Relaxed point defects in Hf3AlC2 (P63/mmc)

Each is one defect in a periodic cell, named by the atoms that it adds and removes. Nearby atoms may have rearranged, and its site needn't be the most stable one. Unless it was free, the lattice is the bulk crystal's, which may come from another functional.

One interstitial Cl atom (Al14C28ClHf42), relaxed in r2SCAN with the lattice free:
85
Lattice="-6.5785 -5.6971 -0.0001 -8.2232 2.8486 -0.0002 0.0003 -0.0002 -19.7284" pbc="T T T"
Hf -11.491 -2.864 -19.661
Hf -8.199 -2.855 -19.668
Hf -4.916 -2.861 -19.66
Hf -9.845 -0.011 -19.661
Hf -6.558 -0.013 -19.666
Hf -3.276 -0.013 -19.668
Hf -8.198 2.829 -19.668
C -8.202 -4.761 -18.283
C -13.136 -1.913 -18.282
C -9.846 -1.911 -18.282
C -6.56 -1.913 -18.281
C -3.269 -1.912 -18.282
C -8.202 0.939 -18.281
C -4.911 0.935 -18.281
Hf -9.846 -3.81 -17.108
Hf -6.557 -3.813 -17.108
Hf -11.492 -0.962 -17.107
Hf -8.202 -0.961 -17.105
Hf -4.915 -0.963 -17.105
Hf -1.626 -0.962 -17.107
Hf -6.557 1.885 -17.105
Al -11.495 -2.861 -14.767
Al -8.198 -2.855 -14.767
Al -4.911 -2.86 -14.767
Al -9.847 -0.016 -14.767
Al -6.558 -0.013 -14.767
Al -3.276 -0.012 -14.767
Al -8.2 2.828 -14.767
Hf -9.846 -3.81 -12.427
Hf -6.557 -3.813 -12.427
Hf -11.492 -0.963 -12.427
Hf -8.202 -0.961 -12.429
Hf -4.915 -0.963 -12.429
Hf -1.626 -0.962 -12.427
Hf -6.557 1.884 -12.429
C -8.203 -4.761 -11.252
C -13.137 -1.913 -11.252
C -9.847 -1.912 -11.252
C -6.56 -1.913 -11.254
C -3.27 -1.912 -11.252
C -8.203 0.939 -11.254
C -4.911 0.935 -11.254
Hf -11.491 -2.864 -9.874
Hf -8.199 -2.855 -9.867
Hf -4.916 -2.861 -9.874
Hf -9.845 -0.011 -9.874
Hf -6.558 -0.013 -9.869
Hf -3.276 -0.013 -9.867
Hf -8.199 2.829 -9.867
C -9.846 -3.812 -8.47
C -6.559 -3.812 -8.47
C -11.492 -0.963 -8.504
C -8.199 -0.964 -8.495
C -4.914 -0.959 -8.495
C -1.624 -0.961 -8.47
C -6.561 1.883 -8.495
Hf -8.203 -4.76 -7.329
Hf -13.115 -1.92 -7.323
Hf -9.851 -1.889 -7.323
Hf -6.544 -1.895 -7.297
Hf -3.287 -1.927 -7.323
Hf -8.195 0.916 -7.297
Hf -4.935 0.94 -7.298
Cl -8.202 -4.764 -4.903
Al -4.951 -3.019 -4.903
Al -11.336 -2.816 -4.903
Al -8.25 -2.193 -4.903
Al -3.825 -0.388 -4.903
Al -6.559 -0.012 -4.903
Al -9.966 0.097 -4.903
Al -7.601 2.544 -4.903
Hf -8.203 -4.76 -2.477
Hf -13.115 -1.92 -2.483
Hf -9.851 -1.889 -2.483
Hf -6.544 -1.895 -2.509
Hf -3.287 -1.927 -2.483
Hf -8.195 0.917 -2.509
Hf -4.935 0.94 -2.508
C -9.846 -3.812 -1.336
C -6.559 -3.811 -1.336
C -11.492 -0.962 -1.302
C -8.199 -0.964 -1.312
C -4.914 -0.958 -1.312
C -1.624 -0.961 -1.336
C -6.561 1.883 -1.312
